Relaxed surfaces of MgAu5Sr3 (Pmmn)

Miller indices refer to the conventional cell with roughly a = 4.3 Å, b = 4.5 Å, c = 25.1 Å. A slab's termination, or an adsorbate's site, needn't be the most stable one. Unless it was free, the lattice is the bulk crystal's, which may come from another functional.

A (001) slab with AuMgSr beyond the crystal's formula (16 Au, 4 Mg and 10 Sr atoms), relaxed in r2SCAN:
30
Lattice="4.2955 0 0 0 4.417 0 0 0 54.974" pbc="T T F"
Sr 3.222 1.104 8.072
Au 1.074 3.313 8.808
Au 1.074 1.104 10.546
Sr 3.222 3.313 11.767
Au 1.074 1.104 13.323
Mg 3.222 1.104 14.991
Mg 1.074 3.313 14.96
Au 3.222 3.313 16.613
Sr 1.074 1.104 18.221
Au 3.222 3.313 19.356
Au 3.222 1.104 20.968
Sr 1.074 3.313 22.228
Au 3.222 1.104 23.687
Au 1.074 1.104 25.509
Sr 3.222 3.313 26.135
Sr 1.074 1.104 28.839
Au 3.222 3.313 29.465
Au 1.074 3.313 31.287
Sr 3.222 1.104 32.746
Au 1.074 3.313 34.006
Au 1.074 1.104 35.618
Sr 3.222 3.313 36.753
Au 1.074 1.104 38.361
Mg 3.222 1.104 40.014
Mg 1.074 3.313 39.983
Au 3.222 3.313 41.651
Sr 1.074 1.104 43.207
Au 3.222 3.313 44.428
Au 3.222 1.104 46.166
Sr 1.074 3.313 46.902

A (001) slab (10 Au, 2 Mg and 6 Sr atoms), relaxed in r2SCAN:
18
Lattice="4.2955 0 0 0 4.417 0 0 0 37.7469" pbc="T T F"
Sr 1.074 1.104 7.708
Au 3.222 3.313 8.368
Au 1.074 3.313 10.154
Sr 3.222 1.104 11.612
Au 1.074 3.313 12.87
Au 1.074 1.104 14.479
Sr 3.222 3.313 15.615
Au 1.074 1.104 17.23
Mg 3.222 1.104 18.882
Mg 1.074 3.313 18.865
Au 3.222 3.313 20.517
Sr 1.074 1.104 22.132
Au 3.222 3.313 23.268
Au 3.222 1.104 24.877
Sr 1.074 3.313 26.135
Au 3.222 1.104 27.593
Au 1.074 1.104 29.379
Sr 3.222 3.313 30.039

A (001) slab with Au8Sr6 beyond the crystal's formula (18 Au, 2 Mg and 12 Sr atoms), relaxed in r2SCAN:
32
Lattice="4.2955 0 0 0 4.417 0 0 0 58.9597" pbc="T T F"
Sr 1.074 1.104 7.957
Au 3.222 3.313 8.689
Au 3.222 1.104 10.406
Sr 1.074 3.313 11.742
Au 3.222 1.104 13.138
Au 1.074 1.104 14.953
Sr 3.222 3.313 15.596
Sr 1.074 1.104 18.304
Au 3.222 3.313 18.919
Au 1.074 3.313 20.752
Sr 3.222 1.104 22.213
Au 1.074 3.313 23.473
Au 1.074 1.104 25.087
Sr 3.222 3.313 26.216
Au 1.074 1.104 27.833
Mg 3.222 1.104 29.49
Mg 1.074 3.313 29.469
Au 3.222 3.313 31.127
Sr 1.074 1.104 32.744
Au 3.222 3.313 33.873
Au 3.222 1.104 35.487
Sr 1.074 3.313 36.747
Au 3.222 1.104 38.208
Au 1.074 1.104 40.041
Sr 3.222 3.313 40.656
Sr 1.074 1.104 43.364
Au 3.222 3.313 44.007
Au 1.074 3.313 45.822
Sr 3.222 1.104 47.218
Au 1.074 3.313 48.554
Au 1.074 1.104 50.271
Sr 3.222 3.313 51.002

A (001) slab with Au4Sr4 beyond the crystal's formula (14 Au, 2 Mg and 10 Sr atoms), relaxed in r2SCAN:
26
Lattice="4.2955 0 0 0 4.417 0 0 0 50.9665" pbc="T T F"
Sr 1.074 3.313 8.174
Au 3.222 1.104 9.027
Au 1.074 1.104 10.888
Sr 3.222 3.313 11.656
Sr 1.074 1.104 14.334
Au 3.222 3.313 14.938
Au 1.074 3.313 16.762
Sr 3.222 1.104 18.226
Au 1.074 3.313 19.481
Au 1.074 1.104 21.091
Sr 3.222 3.313 22.22
Au 1.074 1.104 23.839
Mg 3.222 1.104 25.492
Mg 1.074 3.313 25.475
Au 3.222 3.313 27.128
Sr 1.074 1.104 28.746
Au 3.222 3.313 29.875
Au 3.222 1.104 31.485
Sr 1.074 3.313 32.741
Au 3.222 1.104 34.205
Au 1.074 1.104 36.029
Sr 3.222 3.313 36.632
Sr 1.074 1.104 39.31
Au 3.222 3.313 40.078
Au 1.074 3.313 41.94
Sr 3.222 1.104 42.792

A (001) slab with Au4Mg2Sr2 beyond the crystal's formula (34 Au, 8 Mg and 20 Sr atoms), relaxed in r2SCAN:
62
Lattice="4.2955 0 0 0 8.8339 0 0 0 57.8929" pbc="T T F"
Au 1.074 7.729 7.849
Sr 3.222 1.003 9.333
Sr 3.222 5.621 9.334
Au 1.074 3.312 10.164
Au 1.074 7.729 10.618
Au 1.074 1.233 12.013
Au 1.074 5.391 12.014
Sr 3.222 3.312 13.212
Sr 3.222 7.729 13.185
Au 1.074 1.101 14.776
Au 1.074 5.524 14.776
Mg 3.222 1.099 16.438
Mg 1.074 3.312 16.419
Mg 3.222 5.526 16.438
Mg 1.074 7.729 16.412
Au 3.222 3.312 18.069
Au 3.222 7.729 18.071
Sr 1.074 1.102 19.682
Sr 1.074 5.524 19.682
Au 3.222 3.313 20.816
Au 3.222 7.73 20.81
Au 3.222 1.103 22.425
Au 3.222 5.522 22.425
Sr 1.074 3.313 23.685
Sr 1.074 7.73 23.687
Au 3.222 1.105 25.143
Au 3.222 5.522 25.144
Au 1.074 1.105 26.967
Au 1.074 5.52 26.967
Sr 3.222 3.312 27.594
Sr 3.222 7.73 27.592
Sr 1.074 1.104 30.301
Sr 1.074 5.522 30.299
Au 3.222 3.314 30.925
Au 3.222 7.729 30.926
Au 1.074 3.312 32.749
Au 1.074 7.729 32.75
Sr 3.222 1.104 34.206
Sr 3.222 5.521 34.208
Au 1.074 3.311 35.468
Au 1.074 7.731 35.468
Au 1.074 1.104 37.083
Au 1.074 5.521 37.077
Sr 3.222 3.31 38.211
Sr 3.222 7.732 38.211
Au 1.074 1.105 39.822
Au 1.074 5.521 39.824
Mg 3.222 1.105 41.481
Mg 1.074 3.308 41.455
Mg 3.222 5.522 41.474
Mg 1.074 7.735 41.455
Au 3.222 3.31 43.117
Au 3.222 7.733 43.117
Sr 1.074 1.105 44.708
Sr 1.074 5.522 44.681
Au 3.222 3.443 45.879
Au 3.222 7.601 45.88
Au 3.222 1.105 47.275
Au 3.222 5.522 47.729
Sr 1.074 3.212 48.559
Sr 1.074 7.831 48.56
Au 3.222 1.105 50.044
